Relaxed structures from a DFT study of a 4-layer stack of InSe in AbbA CaaC AccA CbbC stacking; sites lettered from the bottom, anions in capitals

They can include metastable forms, forms that only their symmetry keeps from distorting, and reference structures, such as a clean host or a free molecule. Many lattices were held, and may come from another functional.

A free-standing sheet (8 In and 8 Se atoms), relaxed in r2SCAN+rVV10:
16
Lattice="3.4685 -2.0026 0 3.4685 2.0026 0 0 0 45" pbc="T T F"
Se 0 0 7.106
In 2.312 0 8.386
In 2.312 0 11.174
Se 0 0 12.453
Se 4.625 0 15.573
In 0 0 16.853
In 0 0 19.641
Se 4.625 0 20.92
Se 0 0 24.08
In 4.625 0 25.359
In 4.625 0 28.147
Se 0 0 29.427
Se 4.625 0 32.547
In 2.312 0 33.826
In 2.312 0 36.614
Se 4.625 0 37.894

A free-standing sheet (8 In and 8 Se atoms), relaxed in rev-vdW-DF2:
16
Lattice="3.4942 -2.0174 0 3.4942 2.0174 0 0 0 46" pbc="T T F"
Se 0 0 7.645
In 2.329 0 8.944
In 2.329 0 11.748
Se 0 0 13.049
Se 4.659 0 16.055
In 0 0 17.356
In 0 0 20.162
Se 4.659 0 21.463
Se 0 0 24.537
In 4.659 0 25.838
In 4.659 0 28.644
Se 0 0 29.945
Se 4.659 0 32.951
In 2.329 0 34.252
In 2.329 0 37.056
Se 4.659 0 38.355

A free-standing sheet (8 In and 8 Se atoms), relaxed in optB86b-vdW:
16
Lattice="3.4831 -2.011 0 3.4831 2.011 0 0 0 46" pbc="T T F"
Se 0 0 7.637
In 2.322 0 8.941
In 2.322 0 11.739
Se 0 0 13.045
Se 4.644 0 16.053
In 0 0 17.359
In 0 0 20.158
Se 4.644 0 21.465
Se 0 0 24.535
In 4.644 0 25.842
In 4.644 0 28.641
Se 0 0 29.947
Se 4.644 0 32.955
In 2.322 0 34.261
In 2.322 0 37.059
Se 4.644 0 38.363

A free-standing sheet (8 In and 8 Se atoms), relaxed in LDA:
16
Lattice="3.422 -1.9757 0 3.422 1.9757 0 0 0 45" pbc="T T F"
Se 0 0 7.519
In 2.281 0 8.801
In 2.281 0 11.543
Se 0 0 12.829
Se 4.563 0 15.705
In 0 0 16.992
In 0 0 19.737
Se 4.563 0 21.023
Se 0 0 23.977
In 4.563 0 25.263
In 4.563 0 28.008
Se 0 0 29.295
Se 4.563 0 32.171
In 2.281 0 33.457
In 2.281 0 36.199
Se 4.563 0 37.481
